Relaxed surfaces of Sn5SbTe4 (I4/m)

Miller indices refer to the conventional cell with roughly a = 9.9 Å, c = 6.3 Å. A slab's termination, or an adsorbate's site, needn't be the most stable one. Unless it was free, the lattice is the bulk crystal's, which may come from another functional.

A (310) slab with Sn14Te14 beyond the crystal's formula (Sb4Sn34Te30), relaxed in r2SCAN+rVV10:
68
Lattice="6.2433 0 0 0 31.4278 0 0 0 23.8878" pbc="T T F"
Te 0 12.473 7.221
Te 3.122 15.854 7.177
Te 3.122 28.438 7.223
Te 0 0.12 7.287
Te 3.122 9.354 7.291
Te 3.122 3.203 7.433
Sn 0 9.557 7.444
Sn 3.122 12.253 7.369
Sn 0 16.035 7.434
Te 0 18.954 7.38
Sn 3.122 0.172 7.54
Sn 3.122 18.73 7.476
Sn 0 28.554 7.455
Sn 0 3.054 7.599
Sn 3.122 28.418 10.113
Sn 0 12.775 10.207
Sn 3.122 15.622 10.177
Te 3.122 25.185 10.246
Te 3.122 6.28 10.326
Sn 3.122 9.289 10.33
Te 3.122 12.548 10.341
Te 0 22.014 10.253
Sn 3.122 22.155 10.303
Sn 3.122 3.1 10.446
Sn 0 6.431 10.383
Te 0 9.498 10.419
Sb 0 15.776 10.374
Sn 0 25.026 10.412
Te 0 28.309 10.362
Sb 3.122 0.025 10.512
Te 3.122 18.836 10.499
Sn 0 18.861 10.459
Te 0 3.157 10.576
Sn 0 31.372 10.634
Te 3.122 21.985 13.312
Sn 3.122 25.198 13.254
Te 0 6.306 13.389
Sn 3.122 6.281 13.429
Sn 0 22.042 13.442
Sb 0 25.117 13.375
Sn 3.122 0.116 13.476
Sb 3.122 9.366 13.514
Te 0 12.594 13.547
Te 3.122 15.644 13.469
Sn 3.122 18.711 13.505
Te 3.122 28.261 13.526
Sn 0 2.987 13.585
Te 3.122 3.128 13.634
Sn 0 15.854 13.558
Te 0 18.862 13.561
Te 0 31.385 13.641
Sn 0 9.52 13.71
Sn 3.122 12.367 13.681
Sn 0 28.152 13.775
Sn 3.122 22.088 16.288
Sn 0 24.97 16.348
Sn 0 6.412 16.412
Sn 3.122 15.585 16.443
Sn 3.122 28.016 16.433
Te 3.122 6.189 16.508
Sn 3.122 9.107 16.454
Sn 0 12.889 16.518
Te 0 21.939 16.454
Te 0 15.788 16.597
Te 3.122 25.022 16.601
Te 0 9.288 16.711
Te 3.122 12.669 16.667
Te 0 28.132 16.665

A (310) slab with Sb2Sn4Te2 beyond the crystal's formula (Sb5Sn19Te14), relaxed in r2SCAN+rVV10:
38
Lattice="6.2433 0 0 3.1216 15.7139 0 0 0 26.8511" pbc="T T F"
Sb 3.122 0.09 7.066
Te 3.122 12.51 7.201
Sn 6.243 12.914 7.435
Sn 3.122 15.382 7.421
Sn 3.122 0.16 9.989
Sb 3.122 9.382 10.044
Te 6.243 6.258 10.206
Sn 3.122 12.398 10.187
Te 3.122 3.136 10.295
Te 3.122 15.643 10.346
Sn 6.243 3.151 10.449
Sn 3.122 6.348 10.448
Sn 6.243 9.513 10.427
Te 6.243 12.625 10.387
Sn 3.122 9.415 13.018
Sn 6.243 6.226 13.198
Sn 3.122 3.143 13.426
Sb 6.243 3.143 13.426
Te 3.122 6.312 13.391
Te 6.243 9.437 13.364
Te 3.122 12.563 13.487
Te 6.243 15.688 13.46
Sn 6.243 0.059 13.653
Sn 6.243 12.584 13.833
Sn 6.243 3.134 16.402
Sn 3.122 12.486 16.424
Sn 6.243 15.652 16.403
Te 6.243 6.356 16.505
Te 3.122 9.375 16.464
Te 6.243 0.028 16.645
Te 3.122 3.15 16.556
Sn 6.243 9.601 16.664
Sb 6.243 12.617 16.807
Sn 3.122 6.125 16.862
Sn 6.243 6.618 19.43
Sn 3.122 9.085 19.416
Te 6.243 9.49 19.65
Sb 3.122 6.195 19.785
